Relaxed structures from a DFT study of an O vacancy holding one H in amorphous In-Ga-Zn oxide (In:Ga:Zn = 1:2:1)

They can include metastable forms and reference structures, such as a clean host or a free molecule. Learned potentials proposed many of the starting structures, and made any amorphous part.

A periodic cell (Ga36HIn18O98Zn18, charge -1), relaxed in r2SCAN:
171
Lattice="12.8631 0 0 0 12.8631 0 0 0 12.8631" pbc="T T T"
O 0.022 9.823 0.086
O 2.389 11.937 0.139
In 3.767 0.978 0.223
O 5.353 12.437 0.217
In 3.138 9.837 0.312
O 9.864 5.1 0.398
Ga 2.029 6.056 0.352
O 7.287 9.947 0.397
O 3.671 5.168 0.463
Zn 0.178 2.01 0.557
O 11.996 7.329 0.56
O 2.136 7.882 0.565
O 6.818 5.007 0.672
O 12.079 3.896 0.783
O 8.392 7.411 0.762
O 2.123 2.229 0.903
Ga 10.231 3.064 0.883
O 4.782 2.72 1.202
Ga 6.616 3.119 1.207
Ga 0.569 8.595 1.326
In 6.419 8.411 1.425
O 8.456 2.622 1.528
O 0.041 12.366 1.52
O 11.32 1.708 1.583
Ga 3.115 3.659 1.59
In 10.319 6.891 1.801
O 9.844 11.892 1.792
O 1.601 5.01 1.859
O 4.773 9.796 1.872
Ga 5.135 11.644 1.852
O 1.956 10.154 2.081
Ga 1.828 12.03 2.092
O 3.675 12.76 2.229
Ga 11.365 0.04 2.361
Ga 12.763 4.505 2.398
Zn 7.057 5.563 2.998
O 5.998 7.154 2.96
O 10.32 8.661 2.954
O 6.372 12.19 3.014
O 11.605 5.75 3.127
O 0.335 8.304 3.107
O 6.633 3.65 3.236
O 8.886 6.244 3.264
In 8.348 11.71 3.271
Zn 3.035 1.285 3.502
Zn 8.389 2.401 3.479
O 3.28 3.278 3.466
O 1.52 0.189 3.615
O 0.154 3.269 3.736
O 7.259 9.567 3.714
Zn 8.685 8.209 3.849
Zn 2.028 9.219 3.788
O 10.051 3.341 3.905
Ga 11.768 9.142 3.946
O 11.329 0.523 4.124
O 3.368 7.903 4.145
In 5.175 8.893 4.078
O 8.297 0.72 4.301
Ga 11.545 2.317 4.38
Ga 9.892 5.111 4.412
O 11.893 10.886 4.388
In 5.099 3.28 4.612
Zn 1.801 3.892 4.638
Zn 5.326 12.293 4.657
Zn 12.663 6.446 4.799
O 4.445 1.174 4.912
O 4.296 10.657 4.922
Zn 0.551 12.152 4.901
O 9.228 10.956 5.012
O 1.55 5.732 5.149
O 1.58 10.322 5.288
Ga 3.131 6.616 5.39
O 8.285 5.054 5.467
O 4.464 5.283 5.46
O 12.165 8.213 5.566
O 11.134 5.51 5.701
O 8.898 8.189 5.847
Ga 10.794 11.602 5.783
In 7.633 9.962 5.89
O 6.15 8.24 6.009
O 6.689 11.923 6.032
Ga 8.053 0.51 6.126
O 11.78 2.426 6.239
O 2.099 2.681 6.189
O 7.31 2.28 6.396
Ga 3.003 10.918 6.359
Ga 3.425 1.368 6.517
In 7.565 6.682 6.498
Zn 0.223 9.71 6.574
O 12.395 12.454 6.58
O 2.35 12.696 6.565
O 4.745 2.961 6.745
O 9.808 0.143 6.768
Zn 10.595 8.213 6.78
Zn 8.244 3.834 6.948
O 3.393 7.537 7.046
Ga 0.559 2.791 7.14
O 11.145 10.149 7.149
Ga 4.713 4.758 7.225
Ga 11.394 1.017 7.433
Ga 11.16 5.026 7.451
O 6.473 5.157 7.623
In 5.052 8.741 7.699
O 4.379 10.673 7.671
Ga 6.077 1.904 7.794
O 4.609 0.648 7.901
O 12.805 4.327 7.882
O 1.509 10.481 7.854
Ga 5.965 11.793 7.927
O 7.25 0.369 8.045
O 7.035 10.108 7.966
Ga 0.978 12.428 8.005
O 9.709 4.102 8.129
O 10.994 6.796 8.136
O 0.365 1.381 8.293
O 8.246 6.841 8.464
O 3.72 5.246 8.656
Ga 2.865 6.898 8.736
O 1.116 6.494 8.948
Ga 11.122 10.561 8.997
Zn 8.888 0.382 9.069
O 10.618 1.397 9.12
Zn 12.469 7.509 9.218
O 5.723 2.91 9.282
O 9.783 8.984 9.252
Ga 8.297 10.013 9.296
O 12.422 11.897 9.304
O 5.533 7.638 9.419
O 9.441 11.449 9.402
O 2.285 12.603 9.487
In 6.802 5.91 9.613
Ga 9.669 7.17 9.572
Ga 4.081 0.137 9.71
H 3.107 8.081 9.75
O 2.179 3.204 9.802
In 0.76 4.633 9.835
O 12.36 9.312 9.848
O 5.598 11.966 9.855
Zn 3.993 3.663 9.97
In 1.585 10.363 10.012
In 9.927 3.241 10.062
O 8.178 1.894 10.189
Zn 1.751 1.468 10.448
Zn 11.682 0.507 10.477
O 11.69 4.208 10.547
Ga 6.793 3.157 10.743
O 7.204 9.552 10.74
O 8.113 4.551 10.822
O 11.105 6.973 10.803
O 3.808 1.399 11.027
O 5.454 4.779 10.966
Ga 5.51 8.54 10.992
O 8.326 7.106 11.107
O 0.323 1.065 11.658
O 4.563 9.911 11.656
In 6.379 11.33 11.748
O 1.016 5.601 11.774
In 11.598 8.782 11.77
O 11.183 12.083 11.88
Ga 8.386 1.37 12.037
O 9.962 2.321 12.056
In 11.801 5.461 12.207
Ga 8.311 8.721 12.209
O 8.259 12.417 12.151
O 9.833 9.713 12.274
O 6.786 2.272 12.359
In 0.349 11.851 12.377
Ga 8.311 5.736 12.476
O 5.63 7.393 12.459
Ga 5.276 5.577 12.621
Ga 9.75 11.504 12.812

A periodic cell (Ga36HIn18O98Zn18, charge -1), relaxed in HSE06:
171
Lattice="12.8631 0 0 0 12.8631 0 0 0 12.8631" pbc="T T T"
O 0.027 9.818 0.069
O 2.377 11.928 0.138
In 3.777 0.972 0.223
O 5.357 12.428 0.208
In 3.13 9.839 0.298
O 9.857 5.11 0.392
Ga 2.024 6.056 0.351
O 7.26 9.926 0.385
Zn 0.18 2.04 0.526
O 3.665 5.168 0.451
O 11.973 7.339 0.567
O 2.129 7.881 0.556
O 6.807 5.01 0.654
O 12.065 3.912 0.787
O 8.386 7.409 0.764
O 2.134 2.228 0.883
Ga 10.216 3.073 0.866
O 4.79 2.722 1.191
Ga 6.621 3.13 1.197
Ga 0.57 8.601 1.316
In 6.379 8.397 1.392
O 11.315 1.713 1.535
O 8.454 2.664 1.547
O 0.035 12.339 1.538
Ga 3.115 3.654 1.573
O 1.599 5.003 1.847
In 10.309 6.893 1.81
Ga 5.149 11.639 1.842
O 9.831 11.912 1.798
O 4.772 9.8 1.858
O 1.969 10.146 2.063
Ga 1.837 12.017 2.083
O 3.688 12.757 2.204
Ga 11.361 0.068 2.336
Ga 12.759 4.517 2.395
Zn 7.056 5.574 3.004
O 6.009 7.176 2.952
O 10.313 8.653 2.962
O 6.388 12.177 3.003
O 11.604 5.758 3.129
O 0.33 8.334 3.094
O 6.612 3.664 3.247
O 8.89 6.242 3.274
In 8.359 11.737 3.296
O 3.272 3.269 3.448
Zn 3.046 1.267 3.488
Zn 8.386 2.423 3.492
O 1.549 0.154 3.611
O 0.149 3.286 3.734
Zn 2.038 9.222 3.779
O 7.249 9.573 3.757
O 10.051 3.347 3.944
Zn 8.677 8.216 3.858
Ga 11.762 9.137 3.945
O 11.381 0.549 4.092
In 5.188 8.9 4.081
O 3.388 7.913 4.151
O 8.296 0.736 4.313
Ga 11.552 2.334 4.392
Ga 9.893 5.12 4.43
O 11.86 10.868 4.433
In 5.071 3.286 4.591
Zn 1.803 3.887 4.635
Zn 5.343 12.295 4.649
Zn 12.663 6.441 4.81
O 4.446 1.179 4.903
O 4.303 10.661 4.905
Zn 0.487 12.176 4.864
O 9.205 10.977 5.04
O 1.559 5.735 5.129
O 1.583 10.33 5.273
O 4.454 5.269 5.447
Ga 3.137 6.613 5.374
O 8.294 5.084 5.491
O 12.162 8.211 5.559
O 11.14 5.507 5.716
Ga 10.778 11.558 5.843
O 8.89 8.199 5.861
In 7.618 9.964 5.897
O 6.145 8.233 6.028
O 6.69 11.932 6.037
Ga 8.06 0.504 6.137
O 11.801 2.416 6.244
O 2.114 2.691 6.204
Ga 3.003 10.935 6.332
Ga 3.438 1.368 6.512
O 7.358 2.267 6.455
In 7.57 6.7 6.521
Zn 0.226 9.728 6.551
O 12.387 12.443 6.584
O 2.362 12.703 6.57
O 4.781 2.957 6.721
O 9.812 0.137 6.785
Zn 10.598 8.196 6.779
Zn 8.261 3.85 6.954
O 3.385 7.517 7.035
Ga 0.571 2.787 7.15
Ga 4.728 4.749 7.206
O 11.144 10.13 7.171
Ga 11.409 1.01 7.438
Ga 11.176 5.03 7.467
O 6.467 5.181 7.626
O 4.384 10.66 7.639
In 5.022 8.729 7.692
Ga 6.09 1.891 7.806
O 1.507 10.486 7.847
O 4.61 0.658 7.905
O 12.816 4.319 7.899
Ga 5.964 11.777 7.928
O 7.044 10.112 7.963
Ga 0.988 12.419 8
O 7.24 0.345 8.063
O 9.735 4.096 8.137
O 11.004 6.796 8.15
O 0.373 1.371 8.284
O 8.265 6.808 8.475
O 3.715 5.227 8.624
Ga 2.856 6.869 8.716
Zn 8.904 0.378 9.043
O 1.117 6.483 8.993
Ga 11.124 10.551 9.014
O 10.63 1.396 9.123
O 5.723 2.908 9.284
Zn 12.467 7.502 9.251
O 9.77 8.981 9.263
Ga 8.295 10.019 9.298
O 12.421 11.888 9.296
O 5.55 7.652 9.407
O 9.45 11.442 9.406
O 2.287 12.601 9.48
In 6.801 5.919 9.611
Ga 9.67 7.175 9.583
Ga 4.079 0.122 9.704
H 3.14 8.066 9.714
O 2.173 3.216 9.865
In 0.748 4.622 9.861
O 12.344 9.308 9.871
O 5.579 11.938 9.852
Zn 3.993 3.677 9.95
In 1.591 10.354 10.004
In 9.935 3.236 10.057
O 8.182 1.903 10.17
Zn 11.695 0.484 10.47
Zn 1.771 1.453 10.464
O 11.678 4.221 10.56
Ga 6.801 3.17 10.733
O 7.203 9.56 10.74
O 8.107 4.564 10.812
O 11.095 6.983 10.82
O 5.455 4.793 10.949
O 3.809 1.361 11.035
Ga 5.517 8.542 10.983
O 8.318 7.114 11.114
O 0.326 1.05 11.659
O 4.56 9.894 11.662
In 6.368 11.32 11.742
O 0.993 5.601 11.79
In 11.58 8.789 11.783
O 11.18 12.082 11.896
Ga 8.377 1.362 11.999
O 9.934 2.333 12.047
O 8.251 12.414 12.146
In 11.788 5.473 12.214
Ga 8.308 8.72 12.217
O 6.803 2.287 12.349
O 9.824 9.717 12.295
O 5.62 7.385 12.443
In 0.336 11.852 12.401
Ga 8.306 5.744 12.475
Ga 5.267 5.572 12.604
Ga 9.74 11.511 12.818

A periodic cell (Ga36In18O99Zn18), relaxed in r2SCAN:
171
Lattice="12.8631 0 0 0 12.8631 0 0 0 12.8631" pbc="T T T"
O 2.298 11.952 0.145
In 3.701 0.926 0.177
O 5.298 12.39 0.152
O 3.629 5.089 0.449
O 9.866 5.191 0.395
Ga 2.028 6.049 0.399
In 3.121 9.869 0.437
O 7.205 9.942 0.394
Zn 0.182 2.121 0.486
O 11.93 7.505 0.517
O 6.783 5.018 0.664
O 8.265 7.42 0.703
O 2.192 7.862 0.655
O 12.037 3.92 0.786
O 2.098 2.204 0.893
Ga 10.243 3.025 0.878
O 4.77 2.663 1.167
Ga 6.603 3.107 1.194
Ga 0.564 8.629 1.197
In 6.276 8.354 1.271
O 11.379 1.668 1.535
O 8.475 2.676 1.535
Ga 3.11 3.612 1.592
O 12.772 12.075 1.616
In 10.269 6.954 1.773
Ga 5.135 11.667 1.825
O 9.792 11.954 1.798
O 1.577 4.979 1.873
O 4.76 9.813 1.895
O 1.914 10.163 2.093
Ga 1.761 12.027 2.127
O 3.627 12.726 2.217
Ga 11.34 0.043 2.394
Ga 12.733 4.511 2.412
Zn 7.042 5.568 2.93
O 6.024 7.192 2.92
O 10.239 8.722 2.904
O 0.27 8.363 2.981
O 6.341 12.266 2.984
O 11.582 5.786 3.104
O 6.61 3.652 3.222
O 8.872 6.246 3.251
In 8.296 11.727 3.264
Zn 3.034 1.265 3.498
Zn 8.389 2.436 3.482
O 3.284 3.262 3.471
O 1.437 0.269 3.58
Zn 1.992 9.123 3.731
O 7.237 9.638 3.744
O 0.141 3.296 3.765
Zn 8.597 8.221 3.784
O 10.071 3.334 3.94
Ga 11.718 9.167 3.854
In 5.194 8.899 4.049
O 3.386 7.888 4.129
O 11.316 0.535 4.16
O 8.249 0.752 4.289
Ga 11.568 2.328 4.426
Ga 9.908 5.124 4.406
O 11.93 10.867 4.466
In 5.099 3.258 4.634
Zn 5.318 12.296 4.643
Zn 1.802 3.87 4.666
Zn 12.69 6.408 4.773
O 4.407 1.156 4.944
O 4.326 10.65 4.9
Zn 0.584 12.189 4.944
O 9.234 10.971 4.972
O 1.586 5.728 5.159
O 1.608 10.345 5.154
Ga 3.178 6.605 5.383
O 12.145 8.18 5.444
O 8.333 5.052 5.497
O 4.528 5.292 5.482
O 11.196 5.447 5.694
O 8.918 8.189 5.778
Ga 10.774 11.595 5.769
In 7.661 9.97 5.876
O 6.172 8.223 5.988
O 6.672 11.934 6.027
Ga 7.967 0.541 6.102
O 2.071 2.639 6.198
O 11.853 2.395 6.31
Ga 3.017 10.863 6.283
O 7.26 2.292 6.444
Zn 0.198 9.684 6.363
Ga 3.374 1.324 6.547
In 7.603 6.694 6.485
O 2.314 12.62 6.571
O 9.722 0.143 6.718
Zn 10.615 8.165 6.678
O 12.374 12.519 6.66
O 4.731 2.962 6.775
Zn 8.218 3.84 6.988
O 3.415 7.586 7.029
O 11.149 10.117 7.102
Ga 4.807 4.76 7.242
Ga 11.231 1.004 7.35
Ga 0.612 2.695 7.281
Ga 11.197 4.991 7.451
O 4.375 10.641 7.643
O 6.552 5.179 7.697
In 5.139 8.741 7.7
O 1.468 10.36 7.674
Ga 5.997 1.873 7.845
O 7.107 10.111 7.943
Ga 5.972 11.749 7.926
O 4.49 0.631 7.966
O 12.8 4.23 7.994
O 7.182 0.369 8.071
O 9.719 4.121 8.139
O 10.988 6.801 8.092
Ga 0.993 12.341 8.058
O 8.244 7.07 8.441
O 0.887 1.348 8.518
O 3.746 5.268 8.626
Ga 2.843 6.873 8.633
O 1.115 6.483 8.871
Ga 11.193 10.578 8.923
Zn 8.858 0.422 9.047
O 10.699 1.43 9.072
Zn 12.46 7.48 9.184
O 9.528 11.526 9.246
O 5.679 2.886 9.333
Ga 8.396 10.08 9.284
O 12.443 11.891 9.305
O 5.508 7.674 9.444
O 9.958 9.085 9.434
Ga 9.704 7.239 9.551
O 2.301 11.97 9.626
In 6.873 6.072 9.665
In 1.767 9.956 9.678
Ga 3.983 12.766 9.72
O 12.601 9.305 9.791
O 5.571 11.867 9.827
In 0.747 4.705 9.92
O 2.993 8.27 9.927
Zn 4.025 3.764 9.974
O 8.212 1.935 10.146
In 9.953 3.273 10.072
O 2.228 3.402 10.216
Zn 1.695 1.576 10.414
Zn 11.652 0.463 10.455
O 11.682 4.25 10.612
Ga 6.816 3.22 10.721
O 7.385 9.677 10.72
O 8.147 4.586 10.816
O 11.169 7.038 10.754
O 5.506 4.832 10.942
Ga 4.631 8.332 10.912
O 3.596 1.187 10.953
O 8.377 7.123 11.071
O 0.275 1.071 11.639
In 11.588 8.903 11.674
O 4.37 9.952 11.667
In 6.331 11.218 11.706
O 0.956 5.749 11.82
O 11.16 11.976 11.828
Ga 8.374 1.358 11.99
O 9.962 2.302 12.047
O 8.246 12.413 12.118
In 11.763 5.555 12.234
Ga 8.27 8.78 12.151
O 6.809 2.304 12.328
O 5.294 7.378 12.4
In 0.284 11.923 12.436
Ga 8.301 5.763 12.464
O 9.857 9.678 12.461
O 0.426 9.771 12.534
Ga 5.224 5.538 12.615
Ga 9.707 11.508 12.836

A periodic cell (Ga36HIn18O98Zn18, charge +1), relaxed in r2SCAN:
171
Lattice="12.8631 0 0 0 12.8631 0 0 0 12.8631" pbc="T T T"
O 5.187 12.342 0.096
In 4.004 1.197 0.19
Ga 1.84 5.9 0.343
O 3.481 5.01 0.404
O 9.683 5.075 0.415
O 7.074 9.844 0.375
O 12.409 9.774 0.407
In 3.289 9.367 0.474
Zn 0.306 1.592 0.601
O 11.897 7.174 0.562
O 1.998 7.714 0.623
O 6.706 5.014 0.651
O 8.336 7.41 0.679
O 2.189 2.161 0.864
Ga 10.27 2.865 0.86
O 11.9 3.864 0.866
Ga 0.399 8.412 1.23
Ga 6.703 3.215 1.305
O 0.257 12.438 1.288
O 11.387 1.473 1.434
O 4.845 2.754 1.354
In 6.414 8.237 1.497
Ga 3.007 3.647 1.634
O 8.548 2.672 1.659
In 10.183 6.817 1.746
O 9.776 11.931 1.673
Ga 4.995 11.582 1.773
O 1.451 4.91 1.891
O 4.792 9.72 1.953
O 2.006 10.164 2.024
O 3.465 12.698 1.978
Ga 1.731 11.939 2.281
Ga 11.456 12.689 2.314
Ga 12.63 4.407 2.46
O 10.212 8.711 2.706
O 6.271 12.257 2.837
O 0.27 8.301 3.039
In 8.234 11.652 3.107
O 11.501 5.702 3.204
O 6.074 7.157 3.182
O 6.683 3.663 3.319
O 8.916 6.338 3.343
Zn 3.033 1.292 3.373
O 3.158 3.292 3.485
O 1.424 0.328 3.599
Zn 8.482 2.385 3.576
Zn 7.113 5.579 3.565
Ga 11.65 9.404 3.559
O 11.841 11.219 3.584
Zn 1.965 9.201 3.705
O 7.29 9.652 3.732
O 0.037 3.312 3.929
Zn 8.765 8.308 3.89
O 11.109 0.719 4.004
In 5.216 8.94 4.145
O 8.237 0.643 4.245
O 3.364 8.008 4.186
In 5.024 3.306 4.522
Ga 9.993 5.29 4.498
O 9.963 3.371 4.62
Zn 12.684 6.791 4.551
Zn 5.429 12.38 4.583
Ga 11.555 2.337 4.717
O 4.395 1.182 4.837
Zn 1.738 4.004 4.75
O 4.316 10.783 4.763
O 9.361 10.92 4.793
O 1.452 5.896 5.114
O 1.58 10.488 5.091
Ga 10.72 12.108 5.09
Zn 0.815 12.423 5.141
O 11.973 8.587 5.22
O 8.198 5.203 5.434
O 4.317 5.282 5.382
Ga 3.081 6.695 5.389
O 11.099 5.922 5.861
O 8.984 8.258 5.925
In 7.763 10.044 5.89
O 6.218 8.37 6.049
O 6.731 11.945 5.995
Ga 8.032 0.538 6.097
O 2.138 2.736 6.23
Ga 3.082 10.978 6.165
Zn 0.072 10.017 6.288
O 12.185 12.006 6.259
O 7.404 2.312 6.374
Ga 3.466 1.44 6.499
O 12.079 1.943 6.489
Zn 8.719 3.656 6.502
O 9.802 0.176 6.604
In 7.612 6.786 6.606
O 2.34 12.736 6.575
O 4.846 3.009 6.66
Zn 10.791 8.015 6.667
Ga 4.654 4.798 7.139
O 3.449 7.62 7.051
Ga 0.705 2.663 7.374
Ga 11.344 5.106 7.519
O 4.441 10.772 7.519
Ga 11.396 0.489 7.566
O 6.249 5.532 7.613
O 1.62 10.535 7.605
In 5.116 8.842 7.742
O 11.844 9.384 7.742
Ga 6.146 2.019 7.78
O 4.609 0.769 7.909
O 0.125 4.338 7.859
Ga 6.01 11.833 7.9
O 7.255 0.42 8.026
O 9.857 4.108 7.96
O 7.101 10.156 7.962
H 1.914 9.869 8.258
Ga 1.337 12.385 8.318
O 11.325 6.773 8.392
O 3.555 5.153 8.545
O 1.112 1.384 8.617
O 8.284 6.872 8.599
Ga 3.11 6.933 8.74
Zn 12.841 8.158 8.946
O 12.321 12.148 8.86
Zn 8.88 0.399 9.087
O 10.669 1.381 9.121
O 1.358 6.886 9.217
Ga 11.255 10.512 9.152
O 9.561 11.467 9.183
O 5.749 3.048 9.252
Ga 8.385 10.044 9.29
Ga 9.853 7.172 9.45
O 9.86 9.008 9.419
O 5.017 7.551 9.483
In 6.701 5.906 9.597
Ga 4.16 0.225 9.704
O 2.595 12.117 9.652
In 0.747 4.934 9.835
O 5.622 11.986 9.82
In 9.892 3.275 9.94
Zn 3.966 3.758 9.998
O 8.143 1.959 10.129
In 2.894 10.006 10.234
O 2.134 3.544 10.308
O 12.444 9.582 10.333
O 11.602 4.346 10.389
Zn 11.694 0.603 10.563
Zn 1.742 1.722 10.563
O 7.224 9.592 10.654
Ga 6.765 3.244 10.779
O 8.107 4.623 10.776
O 3.791 1.49 10.974
O 5.384 4.798 11.022
O 10.273 6.933 11.214
Ga 5.607 8.249 11.159
O 7.222 7.14 11.312
O 0.46 0.792 11.61
O 4.625 9.744 11.6
In 6.343 11.257 11.692
O 11.184 11.987 11.715
O 0.727 5.699 11.808
Ga 8.352 1.364 11.937
In 11.362 8.659 11.851
O 9.957 2.271 11.984
O 8.221 12.41 12.02
O 2.163 10.646 12.085
In 11.54 5.356 12.2
Ga 8.177 8.747 12.18
O 9.666 9.757 12.229
In 0.292 11.467 12.246
O 6.817 2.324 12.404
Ga 8.158 5.745 12.455
Ga 5.117 5.55 12.705
Ga 9.733 11.531 12.72
O 5.028 7.409 12.81

A periodic cell (Ga36HIn18O98Zn18, charge +1), relaxed in HSE06:
171
Lattice="12.8631 0 0 0 12.8631 0 0 0 12.8631" pbc="T T T"
O 5.198 12.343 0.094
In 4.022 1.194 0.185
Ga 1.829 5.89 0.349
O 3.471 5.008 0.412
O 9.658 5.141 0.403
O 7.035 9.841 0.362
O 12.413 9.756 0.407
In 3.266 9.368 0.469
Zn 0.33 1.545 0.594
O 6.687 5.017 0.639
O 11.872 7.175 0.569
O 1.988 7.704 0.627
O 8.299 7.432 0.682
O 2.207 2.144 0.859
Ga 10.27 2.816 0.874
O 11.83 3.885 0.899
Ga 0.38 8.382 1.227
O 4.852 2.749 1.34
Ga 6.704 3.223 1.296
O 0.267 12.417 1.299
O 11.41 1.452 1.429
In 6.369 8.227 1.463
Ga 3.001 3.636 1.626
O 8.548 2.693 1.67
In 10.155 6.82 1.746
O 9.763 11.936 1.68
Ga 5.01 11.574 1.764
O 1.431 4.884 1.879
O 4.78 9.718 1.934
O 2.027 10.174 2.022
O 3.483 12.694 1.969
Ga 1.753 11.942 2.281
Ga 11.456 12.677 2.319
Ga 12.608 4.412 2.467
O 10.213 8.7 2.716
O 6.28 12.241 2.834
O 0.278 8.316 3.034
In 8.238 11.675 3.128
O 11.497 5.716 3.214
O 6.092 7.189 3.174
O 6.662 3.681 3.323
Zn 3.053 1.285 3.365
O 8.918 6.34 3.354
O 3.163 3.291 3.474
O 1.444 0.322 3.596
Zn 8.47 2.408 3.588
Zn 7.114 5.593 3.565
Ga 11.653 9.399 3.555
O 11.82 11.214 3.584
Zn 1.984 9.202 3.694
O 7.29 9.675 3.77
O 0.021 3.32 3.933
Zn 8.755 8.318 3.893
O 11.11 0.722 4.006
In 5.236 8.947 4.149
O 3.388 8.019 4.2
O 8.225 0.662 4.253
In 5.011 3.314 4.517
Ga 9.998 5.3 4.508
O 9.965 3.382 4.623
Zn 12.688 6.791 4.553
Zn 5.444 12.382 4.583
Ga 11.548 2.34 4.724
Zn 1.733 3.996 4.745
O 4.402 1.191 4.837
O 4.334 10.782 4.765
O 9.349 10.95 4.808
O 1.467 5.897 5.099
O 1.596 10.491 5.083
Ga 10.725 12.114 5.092
Zn 0.835 12.42 5.141
O 11.98 8.589 5.213
O 4.325 5.281 5.38
Ga 3.091 6.693 5.381
O 8.208 5.227 5.452
O 11.105 5.918 5.872
O 8.981 8.273 5.933
In 7.764 10.052 5.897
O 6.743 11.955 6.002
Ga 8.04 0.542 6.103
O 6.219 8.368 6.067
O 2.145 2.74 6.242
Ga 3.094 10.985 6.155
O 12.19 12.011 6.249
Zn 0.083 10.02 6.279
O 7.432 2.309 6.415
Ga 3.473 1.444 6.496
O 12.09 1.941 6.488
Zn 8.719 3.679 6.518
O 9.808 0.181 6.613
O 4.87 3.015 6.646
In 7.622 6.803 6.621
O 2.353 12.738 6.57
Zn 10.799 8.022 6.663
Ga 4.678 4.801 7.132
O 3.44 7.612 7.051
Ga 0.71 2.662 7.381
Ga 11.349 5.108 7.53
O 4.457 10.767 7.505
Ga 11.409 0.49 7.564
O 6.254 5.553 7.621
O 1.638 10.541 7.587
In 5.094 8.837 7.731
O 11.872 9.371 7.738
Ga 6.149 2.013 7.788
O 4.601 0.786 7.913
O 0.117 4.323 7.888
Ga 6.024 11.82 7.904
O 7.248 0.413 8.039
O 9.876 4.099 7.974
O 7.114 10.165 7.957
H 1.93 9.872 8.228
Ga 1.345 12.376 8.312
O 11.328 6.77 8.397
O 3.572 5.155 8.527
O 1.107 1.369 8.61
O 8.296 6.848 8.602
Ga 3.099 6.921 8.732
O 12.325 12.133 8.843
Zn 12.845 8.139 8.967
Zn 8.893 0.402 9.066
O 10.686 1.373 9.127
Ga 11.256 10.491 9.132
O 1.363 6.858 9.245
O 9.575 11.466 9.197
O 5.751 3.042 9.256
Ga 8.385 10.059 9.291
Ga 9.858 7.181 9.446
O 9.848 9.01 9.364
O 5.014 7.564 9.471
In 6.704 5.92 9.598
O 2.6 12.099 9.639
Ga 4.158 0.21 9.696
O 5.619 11.98 9.817
In 9.909 3.261 9.941
In 0.732 4.918 9.865
Zn 3.963 3.773 9.978
O 8.16 1.976 10.12
In 2.88 9.985 10.228
O 2.133 3.538 10.293
O 12.41 9.562 10.334
O 11.588 4.346 10.415
Zn 11.714 0.554 10.547
Zn 1.754 1.709 10.557
O 7.226 9.608 10.652
Ga 6.773 3.259 10.77
O 8.091 4.642 10.775
O 3.784 1.455 10.981
O 5.378 4.81 11.009
Ga 5.591 8.252 11.15
O 10.288 6.96 11.203
O 7.209 7.158 11.305
O 0.474 0.765 11.603
O 4.609 9.737 11.601
In 6.331 11.255 11.684
O 11.192 11.984 11.749
O 0.701 5.671 11.833
Ga 8.34 1.365 11.92
In 11.342 8.671 11.865
O 9.937 2.272 11.997
O 8.213 12.416 12.021
O 2.139 10.615 12.07
In 11.51 5.362 12.213
Ga 8.158 8.764 12.185
O 9.649 9.766 12.231
In 0.289 11.451 12.268
O 6.823 2.339 12.392
Ga 8.131 5.767 12.45
Ga 5.1 5.542 12.69
Ga 9.72 11.54 12.725
O 5.014 7.396 12.791
